Relaxed surfaces of B24N22O2FBr6Sb5 (P1)

Miller indices refer to the conventional cell with roughly a = 4.3 Å, b = 6.3 Å, c = 33.2 Å, alpha = 87.2°, beta = 90.6°, gamma = 76.1°. A slab's termination, or an adsorbate's site, needn't be the most stable one. Unless it was free, the lattice is the bulk crystal's, which may come from another functional.

A (001) slab (24 B, 6 Br, 1 F, 22 N, 2 O and 5 Sb atoms), relaxed in r2SCAN+rVV10 with the first 45 atoms held:
60
Lattice="4.3213 0 0 1.4908 5.9565 0 0 0 45.4619" pbc="T T F"
B 2.125 2.041 11.616
N 3.566 2.043 11.612
N 1.405 0.996 12.3
B 4.285 0.995 12.298
B 3.615 5.904 12.984
N 5.057 5.907 12.985
B 1.454 4.858 13.668
N 2.896 4.859 13.669
B 3.615 3.81 14.352
N 5.056 3.812 14.352
B 1.454 2.763 15.035
N 2.895 2.764 15.036
N 0.734 1.717 15.719
B 3.614 1.715 15.719
B 1.454 0.668 16.402
N 2.895 0.669 16.403
N 2.225 5.579 17.087
B 5.105 5.577 17.086
B 2.944 4.53 17.769
N 4.385 4.531 17.771
N 2.224 3.483 18.453
B 5.105 3.481 18.452
B 2.944 2.434 19.134
N 4.385 2.435 19.136
B 0.783 1.388 19.821
N 2.224 1.388 19.818
B 2.943 0.345 20.509
N 4.384 0.347 20.515
B 2.272 5.258 21.207
N 3.714 5.266 21.209
N 1.552 4.208 21.884
B 4.434 4.213 21.886
B 2.27 3.15 22.548
N 3.714 3.154 22.547
N 1.552 2.057 23.18
B 4.427 2.081 23.188
B 2.345 1.011 23.765
O 3.709 1.07 23.784
F 3.284 5.883 24.296
Br 5.294 4.159 25.968
Br 1.116 0.926 27.718
Sb 2.354 3.131 27.831
Br 5.275 4.126 29.727
Br 2.028 1.149 31.749
Sb 3.373 4.72 32.689
Br 2.217 2.713 7.06
O 4.225 1.226 8.243
B 2.872 1.263 8.158
N 2.072 0.281 8.841
B 0.625 0.251 8.878
N 1.403 5.182 9.58
B 4.282 5.183 9.555
B 2.124 4.129 10.25
N 3.565 4.146 10.252
N 1.405 3.087 10.934
B 4.286 3.093 10.93
Sb 5.545 5.328 34.543
Sb 1.452 2.63 35.497
Sb 3.622 3.121 37.385
Br 3.444 0.672 38.147

A (001) slab (24 B, 6 Br, 1 F, 22 N, 2 O and 5 Sb atoms), relaxed in r2SCAN+rVV10 with the first 52 atoms held:
60
Lattice="4.3213 0 0 1.4908 5.9565 0 0 0 45.367" pbc="T T F"
Sb 4.306 2.034 12.686
Br 5.594 5.632 13.713
Br 2.215 2.766 15.64
B 2.876 1.281 16.703
O 4.226 1.274 16.813
B 0.625 0.265 17.398
N 2.071 0.288 17.357
N 1.403 5.183 18.08
B 4.283 5.183 18.058
B 2.124 4.129 18.749
N 3.565 4.145 18.753
N 1.405 3.087 19.433
B 4.286 3.092 19.429
B 2.125 2.041 20.116
N 3.566 2.043 20.112
N 1.405 0.996 20.801
B 4.285 0.995 20.799
B 3.615 5.904 21.484
N 5.057 5.907 21.486
B 1.454 4.858 22.168
N 2.896 4.859 22.17
B 3.615 3.81 22.852
N 5.056 3.812 22.853
B 1.454 2.763 23.535
N 2.895 2.764 23.536
N 0.734 1.717 24.22
B 3.614 1.715 24.219
B 1.454 0.668 24.903
N 2.895 0.669 24.904
N 2.225 5.579 25.588
B 5.105 5.577 25.587
B 2.944 4.53 26.27
N 4.385 4.531 26.271
N 2.224 3.483 26.953
B 5.105 3.481 26.953
B 2.944 2.434 27.634
N 4.385 2.435 27.636
B 0.783 1.388 28.322
N 2.224 1.388 28.318
B 2.943 0.345 29.01
N 4.384 0.347 29.015
B 2.272 5.258 29.707
N 3.714 5.266 29.709
N 1.552 4.208 30.384
B 4.434 4.213 30.386
B 2.27 3.15 31.048
N 3.714 3.154 31.047
N 1.552 2.057 31.68
B 4.427 2.081 31.688
B 2.345 1.011 32.265
O 3.709 1.07 32.284
F 3.284 5.883 32.797
Br 2.723 0.031 7.229
Sb 4.024 3.55 8.017
Sb 1.873 4.051 9.902
Sb 2.134 1.351 10.853
Br 5.295 4.162 34.487
Br 1.188 0.905 36.2
Sb 2.374 3.143 36.343
Br 5.323 4.032 38.283
